Relaxed structures from a DFT study of C at the coincidence interface of Rh(111) with two sheets of graphene

They can include metastable forms and reference structures, such as a clean host or a free molecule. Learned potentials proposed many of the starting structures, and made any amorphous part.

A periodic cell (C65Rh91), relaxed in r2SCAN+rVV10 with the first 45 atoms held:
156
Lattice="9.3746 2.3196 0 -6.6962 6.9589 0 0 0 22.1977" pbc="T T T"
C -3.356 3.497 15.655
C 5.347 3.485 15.655
C 4 3.873 15.656
C 6.356 4.457 15.656
C 3.663 5.233 15.655
C 4.673 6.205 15.656
C 5.68 2.144 15.91
C 3.005 2.914 15.913
C 7.684 4.075 15.913
C -2.361 4.456 15.91
C 2.336 5.615 15.91
C 4.34 7.546 15.913
C 4.676 1.186 16.094
C 3.344 1.572 16.113
C 7.012 1.767 16.105
C -0.698 2.72 16.113
C 8.012 2.727 16.094
C 1.674 3.304 16.094
C -1.03 4.066 16.094
C 1.343 4.65 16.105
C -2.7 5.798 16.105
C -4.032 6.185 16.094
C 2.008 6.963 16.094
C 3.008 7.923 16.113
C 2.346 0.584 16.37
C 0.992 0.979 16.419
C 0.657 2.349 16.37
C 9.347 2.323 16.37
C -0.012 5.023 16.354
C -0.347 6.391 16.391
C -1.7 6.785 16.354
C 0.67 7.366 16.354
Rh 0.968 2.531 18.628
Rh 9.034 2.502 18.628
Rh -0.329 4.842 18.623
Rh -4.348 7.182 18.628
Rh -1.699 7.15 18.623
Rh 0.985 7.182 18.623
Rh -1.703 2.513 18.7
Rh 3.668 2.546 18.7
Rh 6.334 2.536 18.697
Rh -3.027 4.827 18.697
Rh 5.01 4.845 18.724
Rh 2.348 4.853 18.697
Rh 3.69 7.157 18.7
Rh 0.991 0.977 0.808
Rh 3.676 0.977 0.803
Rh -3.029 3.298 0.802
Rh -0.35 3.303 0.802
Rh 2.332 3.299 0.806
Rh 5.011 3.299 0.804
Rh 7.686 3.297 0.808
Rh -4.366 5.616 0.807
Rh -1.687 5.618 0.796
Rh 0.991 5.618 0.799
Rh 3.669 5.615 0.805
Rh -0.346 7.937 0.799
Rh 2.327 7.932 0.806
Rh -1.686 2.521 2.996
Rh 0.991 2.523 2.999
Rh 3.666 2.525 3.001
Rh 6.349 2.523 2.998
Rh 9.03 2.526 3.005
Rh -3.027 4.849 2.992
Rh -0.35 4.844 2.991
Rh 2.326 4.842 2.999
Rh 5.008 4.843 2.99
Rh -4.366 7.167 3.004
Rh -1.689 7.168 2.992
Rh 0.991 7.165 2.999
Rh 3.671 7.165 3.003
Rh -0.356 1.745 5.193
Rh 2.329 1.757 5.196
Rh 5.006 1.75 5.194
Rh -1.69 4.071 5.16
Rh 0.995 4.082 5.188
Rh 3.673 4.073 5.194
Rh 6.349 4.064 5.189
Rh -5.707 6.392 5.199
Rh -3.035 6.391 5.189
Rh -0.341 6.391 5.188
Rh 2.333 6.393 5.196
Rh 5.005 6.398 5.189
Rh 0.988 8.708 5.197
Rh -3.072 3.271 7.342
Rh -0.308 3.277 7.338
Rh -1.694 5.666 7.339
Rh 0.985 0.983 7.363
Rh 3.663 0.977 7.364
Rh 2.332 3.301 7.363
Rh 5.009 3.295 7.368
Rh 7.686 3.286 7.373
Rh -4.382 5.625 7.375
Rh 1.005 5.628 7.366
Rh 3.674 5.621 7.37
Rh -0.351 7.934 7.368
Rh 2.33 7.939 7.359
C -1.706 4.07 8.622
Rh 1.028 2.501 9.54
Rh 3.667 2.522 9.522
Rh 6.347 2.517 9.516
Rh 9.047 2.51 9.514
Rh 2.33 4.832 9.513
Rh -4.366 7.18 9.515
Rh -1.688 7.214 9.539
Rh 0.99 7.18 9.512
Rh 3.644 7.154 9.522
Rh 4.967 4.816 9.562
Rh -1.677 2.432 9.71
Rh -3.118 4.891 9.716
Rh -0.271 4.899 9.675
C -3.286 3.437 12.523
C 5.08 4.788 12.485
C -1.613 1.694 12.643
C 6.754 3.045 12.648
C -1.946 3.051 12.61
C 5.416 3.432 12.574
C -3.62 4.793 12.577
C -4.965 5.179 12.619
C 3.737 5.177 12.56
C 3.403 6.531 12.628
C -0.275 1.31 12.738
C 2.069 1.89 12.74
C 4.412 2.467 12.654
C 3.072 2.856 12.664
C 2.735 4.211 12.655
C -2.616 5.756 12.728
C -5.298 6.528 12.72
C -4.292 7.495 12.735
C 0.73 2.277 12.756
C 0.395 3.63 12.792
C -0.944 4.017 12.756
C 1.4 4.597 12.784
C -1.279 5.369 12.814
C 1.065 5.95 12.841
C -6.638 6.915 12.751
C 2.068 6.916 12.773
C -2.953 7.108 12.764
C -0.611 7.689 12.838
C -1.949 8.075 12.771
C 1.732 8.268 12.788
C 0.392 8.655 12.783
C -0.275 6.336 12.888
Rh -0.34 1.749 20.842
Rh 2.324 1.746 20.843
Rh 5.011 1.739 20.833
Rh -1.676 4.08 20.832
Rh 0.987 4.06 20.823
Rh 3.661 4.064 20.843
Rh 6.361 4.067 20.842
Rh -5.707 6.401 20.842
Rh -3.035 6.402 20.823
Rh -0.348 6.391 20.823
Rh 2.318 6.397 20.832
Rh 5.007 6.404 20.841
Rh 1.005 8.712 20.823

A periodic cell (C65Rh91), relaxed in r2SCAN+rVV10 with the first 45 atoms held:
156
Lattice="9.3746 2.3196 0 -6.6962 6.9589 0 0 0 22.1977" pbc="T T T"
C -3.356 3.497 15.655
C 5.347 3.485 15.655
C 4 3.873 15.656
C 6.356 4.457 15.656
C 3.663 5.233 15.655
C 4.673 6.205 15.656
C 5.68 2.144 15.91
C 3.005 2.914 15.913
C 7.684 4.075 15.913
C -2.361 4.456 15.91
C 2.336 5.615 15.91
C 4.34 7.546 15.913
C 4.676 1.186 16.094
C 3.344 1.572 16.113
C 7.012 1.767 16.105
C -0.698 2.72 16.113
C 8.012 2.727 16.094
C 1.674 3.304 16.094
C -1.03 4.066 16.094
C 1.343 4.65 16.105
C -2.7 5.798 16.105
C -4.032 6.185 16.094
C 2.008 6.963 16.094
C 3.008 7.923 16.113
C 2.346 0.584 16.37
C 0.992 0.979 16.419
C 0.657 2.349 16.37
C 9.347 2.323 16.37
C -0.012 5.023 16.354
C -0.347 6.391 16.391
C -1.7 6.785 16.354
C 0.67 7.366 16.354
Rh 0.968 2.531 18.628
Rh 9.034 2.502 18.628
Rh -0.329 4.842 18.623
Rh -4.348 7.182 18.628
Rh -1.699 7.15 18.623
Rh 0.985 7.182 18.623
Rh -1.703 2.513 18.7
Rh 3.668 2.546 18.7
Rh 6.334 2.536 18.697
Rh -3.027 4.827 18.697
Rh 5.01 4.845 18.724
Rh 2.348 4.853 18.697
Rh 3.69 7.157 18.7
Rh 0.988 0.979 0.798
Rh 3.672 0.978 0.793
Rh -3.033 3.299 0.794
Rh -0.354 3.304 0.794
Rh 2.329 3.299 0.797
Rh 5.008 3.301 0.794
Rh 7.682 3.299 0.798
Rh -4.369 5.616 0.798
Rh -1.691 5.618 0.787
Rh 0.988 5.618 0.787
Rh 3.667 5.615 0.793
Rh -0.351 7.938 0.788
Rh 2.324 7.932 0.794
Rh -1.687 2.524 2.984
Rh 0.986 2.524 2.987
Rh 3.66 2.522 2.984
Rh 6.346 2.522 2.982
Rh 9.024 2.527 2.987
Rh -0.354 4.846 2.98
Rh 2.32 4.846 2.981
Rh 5.004 4.846 2.982
Rh -3.029 4.851 2.982
Rh -4.373 7.167 2.987
Rh -1.693 7.166 2.98
Rh 0.987 7.165 2.98
Rh 3.663 7.171 2.983
Rh -0.363 1.757 5.172
Rh 2.33 1.759 5.172
Rh 5.012 1.756 5.169
Rh -1.702 4.081 5.168
Rh 0.981 4.075 5.173
Rh 3.666 4.078 5.169
Rh 6.335 4.076 5.17
Rh -5.711 6.385 5.172
Rh -3.031 6.395 5.175
Rh -0.355 6.393 5.18
Rh 2.32 6.383 5.168
Rh 5.003 6.388 5.17
Rh 0.984 8.709 5.174
Rh 0.982 0.98 7.31
Rh 3.662 0.988 7.33
Rh -3.037 3.303 7.339
Rh -0.364 3.299 7.328
Rh 2.324 3.294 7.331
Rh 5.002 3.301 7.338
Rh 7.681 3.306 7.331
Rh -4.381 5.62 7.335
Rh -1.702 5.625 7.345
Rh 0.982 5.613 7.343
Rh 3.66 5.617 7.339
Rh -0.351 7.942 7.344
Rh 2.328 7.933 7.329
Rh -1.735 2.547 9.481
Rh 6.327 2.529 9.501
Rh 8.929 2.465 9.501
Rh 0.971 2.631 9.504
Rh 3.695 2.553 9.482
Rh -3.031 4.838 9.508
Rh 5.001 4.845 9.507
Rh -0.381 4.863 9.499
Rh 2.324 4.854 9.501
Rh -4.285 7.123 9.508
Rh 0.978 7.138 9.497
Rh 3.662 7.119 9.484
Rh -1.674 7.181 9.499
C 0.973 0.979 10.37
C 5.187 4.78 12.514
C -3.179 3.43 12.578
C 5.524 3.423 12.591
C 3.843 5.17 12.56
C 4.516 2.458 12.676
C 3.174 2.844 12.728
C -1.841 3.04 12.7
C 6.863 3.04 12.722
C 2.84 4.2 12.662
C -3.517 4.785 12.66
C -4.859 5.174 12.73
C 3.511 6.526 12.665
C -1.506 1.687 12.794
C -0.839 4.007 12.803
C 1.504 4.588 12.784
C -1.173 5.361 12.806
C -2.513 5.748 12.778
C 1.17 5.942 12.809
C 2.174 6.91 12.796
C -2.849 7.1 12.844
C -0.505 7.68 12.828
C -1.844 8.067 12.791
C 0.499 8.647 12.833
C 2.177 1.884 12.923
C 0.501 3.621 12.872
C -0.169 6.328 12.858
C -5.191 6.517 12.927
C -4.186 7.487 12.929
C 1.839 8.261 12.894
C -0.174 1.303 12.975
C 0.835 2.27 12.964
C -6.532 6.906 12.976
Rh -0.34 1.75 20.836
Rh 2.322 1.745 20.836
Rh 5.009 1.738 20.826
Rh -1.678 4.081 20.826
Rh 0.985 4.059 20.819
Rh 3.659 4.063 20.836
Rh 6.36 4.068 20.837
Rh -5.71 6.402 20.836
Rh -3.037 6.402 20.82
Rh -0.35 6.392 20.817
Rh 2.315 6.397 20.826
Rh 5.004 6.404 20.837
Rh 1.003 8.713 20.82

A periodic cell (C65Rh91), relaxed in r2SCAN+rVV10 with the first 45 atoms held:
156
Lattice="9.3746 2.3196 0 -6.6962 6.9589 0 0 0 22.1977" pbc="T T T"
C -3.356 3.497 15.655
C 5.347 3.485 15.655
C 4 3.873 15.656
C 6.356 4.457 15.656
C 3.663 5.233 15.655
C 4.673 6.205 15.656
C 5.68 2.144 15.91
C 3.005 2.914 15.913
C 7.684 4.075 15.913
C -2.361 4.456 15.91
C 2.336 5.615 15.91
C 4.34 7.546 15.913
C 4.676 1.186 16.094
C 3.344 1.572 16.113
C 7.012 1.767 16.105
C -0.698 2.72 16.113
C 8.012 2.727 16.094
C 1.674 3.304 16.094
C -1.03 4.066 16.094
C 1.343 4.65 16.105
C -2.7 5.798 16.105
C -4.032 6.185 16.094
C 2.008 6.963 16.094
C 3.008 7.923 16.113
C 2.346 0.584 16.37
C 0.992 0.979 16.419
C 0.657 2.349 16.37
C 9.347 2.323 16.37
C -0.012 5.023 16.354
C -0.347 6.391 16.391
C -1.7 6.785 16.354
C 0.67 7.366 16.354
Rh 0.968 2.531 18.628
Rh 9.034 2.502 18.628
Rh -0.329 4.842 18.623
Rh -4.348 7.182 18.628
Rh -1.699 7.15 18.623
Rh 0.985 7.182 18.623
Rh -1.703 2.513 18.7
Rh 3.668 2.546 18.7
Rh 6.334 2.536 18.697
Rh -3.027 4.827 18.697
Rh 5.01 4.845 18.724
Rh 2.348 4.853 18.697
Rh 3.69 7.157 18.7
Rh 0.986 0.979 0.801
Rh 3.671 0.977 0.796
Rh -3.033 3.298 0.795
Rh -0.356 3.303 0.794
Rh 2.326 3.299 0.798
Rh 5.006 3.299 0.797
Rh 7.682 3.299 0.798
Rh -4.369 5.616 0.798
Rh -1.693 5.617 0.79
Rh 0.986 5.616 0.789
Rh 3.665 5.615 0.795
Rh -0.352 7.937 0.789
Rh 2.322 7.932 0.795
Rh -1.693 2.523 2.99
Rh 0.986 2.524 2.988
Rh 3.66 2.524 2.987
Rh 6.342 2.518 2.981
Rh 9.021 2.524 2.99
Rh -0.355 4.844 2.982
Rh 2.319 4.845 2.983
Rh 5 4.845 2.98
Rh -3.035 4.851 2.982
Rh -4.374 7.167 2.99
Rh -1.696 7.165 2.983
Rh 0.986 7.163 2.983
Rh 3.662 7.167 2.987
Rh -0.364 1.754 5.175
Rh 2.314 1.757 5.177
Rh 5.005 1.756 5.173
Rh -1.698 4.068 5.171
Rh 0.973 4.082 5.171
Rh 3.657 4.073 5.176
Rh 6.34 4.075 5.171
Rh -5.713 6.388 5.181
Rh -3.036 6.384 5.173
Rh -0.357 6.394 5.178
Rh 2.32 6.391 5.183
Rh 4.995 6.38 5.17
Rh 0.99 8.712 5.171
Rh 0.981 0.983 7.334
Rh 3.657 0.978 7.316
Rh -3.042 3.296 7.338
Rh -0.363 3.302 7.338
Rh 2.31 3.298 7.335
Rh 4.998 3.294 7.335
Rh 7.675 3.299 7.338
Rh -4.372 5.61 7.336
Rh -1.706 5.619 7.339
Rh 0.974 5.624 7.348
Rh 3.657 5.611 7.346
Rh -0.361 7.947 7.337
Rh 2.322 7.939 7.346
Rh -1.7 2.527 9.501
Rh 0.935 2.545 9.48
Rh 6.374 2.548 9.484
Rh 8.995 2.533 9.502
Rh 3.647 2.622 9.508
Rh -3.039 4.8 9.487
Rh -0.357 4.83 9.505
Rh 2.296 4.858 9.509
Rh 5.005 4.852 9.514
Rh -4.474 7.106 9.51
Rh -1.613 7.117 9.519
Rh 3.646 7.142 9.505
Rh 0.996 7.174 9.505
C 3.644 0.971 10.385
C 5.146 4.431 12.543
C 4.814 5.792 12.542
C -1.88 2.695 12.605
C 6.488 4.046 12.586
C -3.555 4.442 12.644
C 2.468 5.205 12.612
C 3.474 6.177 12.591
C -0.543 2.307 12.726
C 8.162 2.308 12.74
C 6.82 2.694 12.688
C 4.143 3.463 12.683
C 2.803 3.85 12.686
C -2.216 4.051 12.655
C 0.126 4.628 12.73
C 1.13 5.594 12.706
C 3.143 7.529 12.703
C 1.801 7.914 12.739
C -0.207 0.955 12.787
C 5.816 1.731 12.814
C 1.801 2.886 12.814
C 0.462 3.273 12.752
C -1.214 5.016 12.769
C -3.889 5.787 12.835
C -5.229 6.174 12.827
C 0.794 6.948 12.75
C 1.13 0.569 12.902
C 4.479 2.12 12.867
C -1.548 6.366 12.895
C -0.544 7.335 12.854
C 3.476 1.152 12.991
C 2.134 1.538 12.95
C -2.887 6.751 12.972
Rh -0.341 1.749 20.837
Rh 2.321 1.746 20.837
Rh 5.008 1.737 20.827
Rh -1.68 4.08 20.828
Rh 0.984 4.059 20.817
Rh 3.658 4.063 20.839
Rh 6.357 4.065 20.838
Rh -5.71 6.402 20.839
Rh -3.038 6.402 20.818
Rh -0.351 6.391 20.819
Rh 2.315 6.397 20.828
Rh 5.004 6.404 20.836
Rh 1.003 8.711 20.817

A periodic cell (C64Rh91), relaxed in r2SCAN+rVV10 with the first 45 atoms held:
155
Lattice="9.3746 2.3196 0 -6.6962 6.9589 0 0 0 22.1977" pbc="T T T"
C -3.356 3.497 15.655
C 5.347 3.485 15.655
C 4 3.873 15.656
C 6.356 4.457 15.656
C 3.663 5.233 15.655
C 4.673 6.205 15.656
C 5.68 2.144 15.91
C 3.005 2.914 15.913
C 7.684 4.075 15.913
C -2.361 4.456 15.91
C 2.336 5.615 15.91
C 4.34 7.546 15.913
C 4.676 1.186 16.094
C 3.344 1.572 16.113
C 7.012 1.767 16.105
C -0.698 2.72 16.113
C 8.012 2.727 16.094
C 1.674 3.304 16.094
C -1.03 4.066 16.094
C 1.343 4.65 16.105
C -2.7 5.798 16.105
C -4.032 6.185 16.094
C 2.008 6.963 16.094
C 3.008 7.923 16.113
C 2.346 0.584 16.37
C 0.992 0.979 16.419
C 0.657 2.349 16.37
C 9.347 2.323 16.37
C -0.012 5.023 16.354
C -0.347 6.391 16.391
C -1.7 6.785 16.354
C 0.67 7.366 16.354
Rh 0.968 2.531 18.628
Rh 9.034 2.502 18.628
Rh -0.329 4.842 18.623
Rh -4.348 7.182 18.628
Rh -1.699 7.15 18.623
Rh 0.985 7.182 18.623
Rh -1.703 2.513 18.7
Rh 3.668 2.546 18.7
Rh 6.334 2.536 18.697
Rh -3.027 4.827 18.697
Rh 5.01 4.845 18.724
Rh 2.348 4.853 18.697
Rh 3.69 7.157 18.7
Rh 0.992 0.98 0.81
Rh 3.676 0.978 0.805
Rh -3.028 3.3 0.805
Rh -0.35 3.305 0.806
Rh 2.331 3.3 0.808
Rh 5.011 3.3 0.805
Rh 7.687 3.299 0.808
Rh -4.364 5.617 0.808
Rh -1.687 5.619 0.8
Rh 0.991 5.618 0.8
Rh 3.67 5.616 0.804
Rh -0.347 7.938 0.8
Rh 2.328 7.933 0.806
Rh -1.686 2.524 3.002
Rh 0.99 2.525 3.005
Rh 3.666 2.526 3.002
Rh 6.35 2.524 2.998
Rh 9.028 2.526 3.005
Rh -3.025 4.85 2.998
Rh -0.349 4.845 2.998
Rh 2.327 4.845 2.997
Rh 5.009 4.846 2.994
Rh -4.367 7.167 3.005
Rh -1.688 7.167 2.998
Rh 0.993 7.165 2.998
Rh 3.671 7.168 3.002
Rh -0.35 1.754 5.2
Rh 2.331 1.756 5.2
Rh 5.009 1.755 5.197
Rh -1.689 4.075 5.196
Rh 0.99 4.075 5.197
Rh 3.67 4.075 5.195
Rh 6.346 4.075 5.195
Rh -5.705 6.392 5.2
Rh -3.026 6.394 5.197
Rh -0.349 6.394 5.197
Rh 2.33 6.392 5.196
Rh 5.008 6.393 5.195
Rh 0.99 8.712 5.197
Rh 0.99 0.981 7.361
Rh 3.67 0.982 7.364
Rh -3.031 3.3 7.365
Rh -0.35 3.302 7.362
Rh 2.333 3.302 7.364
Rh 5.008 3.304 7.365
Rh 7.684 3.302 7.364
Rh -4.367 5.617 7.364
Rh -1.689 5.619 7.364
Rh 0.992 5.621 7.364
Rh 3.671 5.618 7.365
Rh -0.35 7.942 7.364
Rh 2.329 7.939 7.363
Rh -1.682 2.534 9.514
Rh 0.994 2.523 9.509
Rh 3.671 2.518 9.518
Rh 6.35 2.527 9.518
Rh 9.025 2.531 9.508
Rh -0.345 4.847 9.513
Rh 2.326 4.842 9.519
Rh 5.007 4.848 9.534
Rh -3.028 4.851 9.518
Rh -4.372 7.162 9.509
Rh -1.689 7.162 9.514
Rh 0.986 7.168 9.513
Rh 3.658 7.168 9.517
C 3.963 3.941 12.529
C 6.314 4.521 12.536
C 4.971 4.91 12.466
C 4.636 6.267 12.541
C 5.641 2.202 12.616
C 4.298 2.588 12.599
C -2.058 3.168 12.619
C 6.648 3.168 12.61
C 2.624 4.329 12.61
C -2.394 4.524 12.631
C -3.734 4.913 12.618
C 2.291 5.684 12.633
C 3.297 6.653 12.621
C 3.295 1.625 12.731
C -0.722 2.782 12.748
C 7.984 2.783 12.745
C 1.622 3.363 12.739
C -0.052 5.102 12.727
C -1.391 5.489 12.712
C 0.954 6.069 12.715
C -4.069 6.263 12.742
C -1.726 6.843 12.716
C -3.066 7.231 12.748
C 0.619 7.423 12.725
C -0.721 7.81 12.703
C -0.387 1.43 12.807
C 1.957 2.011 12.797
C 0.283 3.749 12.76
C -5.408 6.649 12.807
C 2.964 8.003 12.752
C 1.624 8.389 12.762
C 0.953 1.044 12.857
Rh 2.324 1.747 20.843
Rh 5.011 1.739 20.833
Rh -0.339 1.75 20.843
Rh -1.676 4.081 20.833
Rh 0.986 4.06 20.824
Rh 3.661 4.064 20.843
Rh 6.36 4.068 20.843
Rh -5.707 6.402 20.843
Rh -3.034 6.403 20.824
Rh -0.348 6.393 20.824
Rh 2.318 6.398 20.833
Rh 5.007 6.405 20.843
Rh 1.005 8.713 20.824

A periodic cell (C65Rh91), relaxed in r2SCAN+rVV10 with the first 45 atoms held:
156
Lattice="9.3746 2.3196 0 -6.6962 6.9589 0 0 0 22.1977" pbc="T T T"
C -3.356 3.497 15.655
C 5.347 3.485 15.655
C 4 3.873 15.656
C 6.356 4.457 15.656
C 3.663 5.233 15.655
C 4.673 6.205 15.656
C 5.68 2.144 15.91
C 3.005 2.914 15.913
C 7.684 4.075 15.913
C -2.361 4.456 15.91
C 2.336 5.615 15.91
C 4.34 7.546 15.913
C 4.676 1.186 16.094
C 3.344 1.572 16.113
C 7.012 1.767 16.105
C -0.698 2.72 16.113
C 8.012 2.727 16.094
C 1.674 3.304 16.094
C -1.03 4.066 16.094
C 1.343 4.65 16.105
C -2.7 5.798 16.105
C -4.032 6.185 16.094
C 2.008 6.963 16.094
C 3.008 7.923 16.113
C 2.346 0.584 16.37
C 0.992 0.979 16.419
C 0.657 2.349 16.37
C 9.347 2.323 16.37
C -0.012 5.023 16.354
C -0.347 6.391 16.391
C -1.7 6.785 16.354
C 0.67 7.366 16.354
Rh 0.968 2.531 18.628
Rh 9.034 2.502 18.628
Rh -0.329 4.842 18.623
Rh -4.348 7.182 18.628
Rh -1.699 7.15 18.623
Rh 0.985 7.182 18.623
Rh -1.703 2.513 18.7
Rh 3.668 2.546 18.7
Rh 6.334 2.536 18.697
Rh -3.027 4.827 18.697
Rh 5.01 4.845 18.724
Rh 2.348 4.853 18.697
Rh 3.69 7.157 18.7
Rh 0.992 0.977 0.807
Rh 3.677 0.976 0.804
Rh -3.029 3.298 0.805
Rh -0.35 3.303 0.801
Rh 2.333 3.298 0.804
Rh 5.012 3.298 0.803
Rh 7.687 3.297 0.806
Rh -4.364 5.615 0.808
Rh -1.688 5.617 0.799
Rh 0.992 5.616 0.796
Rh 3.671 5.615 0.804
Rh -0.346 7.936 0.798
Rh 2.329 7.932 0.804
Rh -1.686 2.52 2.996
Rh 0.991 2.521 2.997
Rh 3.669 2.524 2.997
Rh 6.352 2.522 2.996
Rh 9.028 2.525 3.003
Rh -3.025 4.846 2.999
Rh -0.35 4.843 2.99
Rh 2.328 4.844 2.991
Rh 5.009 4.842 2.996
Rh -4.365 7.166 3.003
Rh -1.685 7.166 2.998
Rh 0.993 7.164 2.991
Rh 3.67 7.167 3.002
Rh -0.346 1.743 5.189
Rh 2.326 1.746 5.189
Rh 5.008 1.757 5.194
Rh -1.692 4.078 5.188
Rh 0.99 4.073 5.159
Rh 3.676 4.081 5.19
Rh 6.35 4.07 5.194
Rh -5.705 6.387 5.197
Rh -3.028 6.392 5.195
Rh -0.358 6.391 5.186
Rh 2.34 6.389 5.189
Rh 5.012 6.39 5.197
Rh 0.987 8.706 5.192
Rh -0.388 3.271 7.335
Rh 2.376 3.274 7.338
Rh 0.99 5.666 7.337
Rh 0.992 0.962 7.364
Rh 3.665 0.98 7.365
Rh -3.023 3.299 7.372
Rh 5.012 3.303 7.368
Rh 7.691 3.295 7.363
Rh -4.368 5.616 7.36
Rh -1.704 5.624 7.366
Rh 3.682 5.624 7.377
Rh -0.353 7.937 7.365
Rh 2.33 7.931 7.364
C 1 4.072 8.618
Rh -1.719 2.498 9.544
Rh 3.713 2.498 9.546
Rh 6.358 2.518 9.519
Rh 9.023 2.515 9.512
Rh -3.046 4.843 9.518
Rh 5.023 4.838 9.532
Rh -4.348 7.156 9.512
Rh -1.683 7.175 9.51
Rh 0.991 7.202 9.537
Rh 3.665 7.183 9.521
Rh 0.994 2.425 9.693
Rh -0.439 4.886 9.678
Rh 2.409 4.882 9.716
C 4.989 4.923 12.492
C 3.646 5.312 12.548
C -1.708 1.829 12.647
C 4.319 2.599 12.629
C 2.979 2.988 12.629
C -2.041 3.184 12.639
C 6.661 3.179 12.639
C -3.379 3.572 12.569
C 5.324 3.566 12.559
C 2.64 4.345 12.606
C 3.311 6.665 12.643
C -0.035 0.09 12.749
C -0.37 1.443 12.723
C 1.976 2.022 12.713
C 0.635 2.41 12.719
C -3.714 4.924 12.652
C -5.056 5.311 12.666
C -5.391 6.661 12.745
C 2.311 0.669 12.75
C 4.653 1.25 12.769
C 6.995 1.83 12.77
C 0.301 3.764 12.767
C -1.039 4.15 12.764
C 1.305 4.732 12.756
C -1.373 5.502 12.836
C -2.712 5.888 12.783
C 0.971 6.083 12.835
C 1.975 7.049 12.776
C -3.047 7.241 12.79
C -0.705 7.823 12.835
C 1.639 8.402 12.787
C -0.369 6.47 12.893
Rh -0.339 1.749 20.842
Rh 2.324 1.746 20.841
Rh 5.011 1.738 20.834
Rh -1.676 4.08 20.832
Rh 0.986 4.059 20.822
Rh 3.662 4.064 20.841
Rh 6.36 4.067 20.843
Rh -5.707 6.4 20.842
Rh -3.035 6.402 20.823
Rh -0.348 6.392 20.823
Rh 2.318 6.396 20.832
Rh 5.008 6.404 20.841
Rh 1.005 8.712 20.824

A periodic cell (C65Rh90), relaxed in r2SCAN+rVV10 with the first 45 atoms held:
155
Lattice="9.3746 2.3196 0 -6.6962 6.9589 0 0 0 22.1977" pbc="T T T"
C -3.356 3.497 15.655
C 5.347 3.485 15.655
C 4 3.873 15.656
C 6.356 4.457 15.656
C 3.663 5.233 15.655
C 4.673 6.205 15.656
C 5.68 2.144 15.91
C 3.005 2.914 15.913
C 7.684 4.075 15.913
C -2.361 4.456 15.91
C 2.336 5.615 15.91
C 4.34 7.546 15.913
C 4.676 1.186 16.094
C 3.344 1.572 16.113
C 7.012 1.767 16.105
C -0.698 2.72 16.113
C 8.012 2.727 16.094
C 1.674 3.304 16.094
C -1.03 4.066 16.094
C 1.343 4.65 16.105
C -2.7 5.798 16.105
C -4.032 6.185 16.094
C 2.008 6.963 16.094
C 3.008 7.923 16.113
C 2.346 0.584 16.37
C 0.992 0.979 16.419
C 0.657 2.349 16.37
C 9.347 2.323 16.37
C -0.012 5.023 16.354
C -0.347 6.391 16.391
C -1.7 6.785 16.354
C 0.67 7.366 16.354
Rh 0.968 2.531 18.628
Rh 9.034 2.502 18.628
Rh -0.329 4.842 18.623
Rh -4.348 7.182 18.628
Rh -1.699 7.15 18.623
Rh 0.985 7.182 18.623
Rh -1.703 2.513 18.7
Rh 3.668 2.546 18.7
Rh 6.334 2.536 18.697
Rh -3.027 4.827 18.697
Rh 5.01 4.845 18.724
Rh 2.348 4.853 18.697
Rh 3.69 7.157 18.7
Rh 0.995 0.979 0.818
Rh 3.682 0.978 0.82
Rh -3.027 3.302 0.821
Rh -0.35 3.304 0.819
Rh 2.335 3.298 0.817
Rh 5.015 3.3 0.815
Rh 7.689 3.298 0.819
Rh -4.362 5.618 0.822
Rh -1.684 5.619 0.822
Rh 0.993 5.614 0.816
Rh 3.672 5.615 0.815
Rh -0.342 7.935 0.816
Rh 2.331 7.93 0.815
Rh -1.685 2.518 3.021
Rh 0.993 2.522 3.017
Rh 3.67 2.526 3.018
Rh 6.356 2.523 3.011
Rh 9.033 2.525 3.017
Rh -3.027 4.85 3.023
Rh -0.349 4.838 3.026
Rh 2.33 4.844 3.013
Rh 5.012 4.844 3.017
Rh -4.365 7.17 3.022
Rh -1.682 7.17 3.023
Rh 1.001 7.162 3.017
Rh 3.675 7.167 3.017
Rh 2.346 1.748 5.217
Rh -0.34 1.752 5.216
Rh 5.006 1.752 5.219
Rh -1.677 4.077 5.214
Rh 0.998 4.086 5.218
Rh 3.676 4.075 5.194
Rh 6.348 4.079 5.221
Rh -5.699 6.382 5.218
Rh -3.021 6.386 5.222
Rh -0.347 6.4 5.223
Rh 2.327 6.388 5.215
Rh 5.015 6.383 5.228
Rh 0.993 8.716 5.215
Rh 1.007 0.978 7.377
Rh 3.679 0.984 7.415
Rh -3.017 3.306 7.412
Rh -0.338 3.302 7.383
Rh 2.31 3.279 7.395
Rh 5.043 3.309 7.445
Rh 7.692 3.312 7.384
Rh -4.354 5.611 7.401
Rh -1.682 5.62 7.392
Rh 0.994 5.621 7.411
Rh 3.697 5.643 7.446
Rh 2.34 7.926 7.377
Rh -0.348 7.953 7.382
C 3.644 4.048 8.683
Rh -1.681 2.516 9.518
Rh 9.034 2.519 9.535
Rh -0.376 4.824 9.536
Rh -3.018 4.856 9.536
Rh -4.363 7.174 9.538
Rh -1.665 7.165 9.533
Rh 1.011 7.172 9.524
Rh 0.935 2.495 9.573
Rh 6.418 2.48 9.552
Rh 3.686 7.237 9.576
Rh 2.286 4.89 9.82
Rh 3.7 2.506 9.896
C 3.034 3.12 12.095
C 2.686 4.516 12.091
C 4.392 2.735 12.224
C 3.713 5.48 12.245
C 5.393 3.725 12.303
C 5.054 5.082 12.308
C 2.032 2.167 12.399
C 1.359 4.894 12.426
C 0.697 2.563 12.498
C 6.721 3.336 12.505
C -3.321 3.726 12.494
C 0.361 3.924 12.537
C 3.377 6.822 12.484
C 2.371 0.827 12.608
C 4.717 1.401 12.571
C -0.307 1.599 12.628
C -1.647 1.986 12.56
C -1.98 3.34 12.573
C -3.652 5.079 12.618
C -4.992 5.465 12.619
C 2.037 7.205 12.644
C 0.027 0.247 12.681
C 7.056 1.986 12.666
C -0.974 4.306 12.678
C 1.034 6.237 12.661
C -5.329 6.819 12.694
C -2.983 7.399 12.682
C -0.645 7.98 12.733
C 1.699 8.556 12.719
C -1.309 5.658 12.785
C -2.65 6.045 12.759
C -0.304 6.624 12.81
Rh 2.327 1.745 20.85
Rh 5.014 1.738 20.84
Rh -1.674 4.082 20.84
Rh 0.988 4.061 20.831
Rh 3.663 4.063 20.847
Rh 6.363 4.069 20.848
Rh -3.032 6.401 20.832
Rh -0.347 6.392 20.834
Rh 2.32 6.397 20.838
Rh 5.01 6.403 20.849
Rh 1.006 8.713 20.833
Rh -0.338 1.75 20.852
Rh -5.705 6.401 20.851
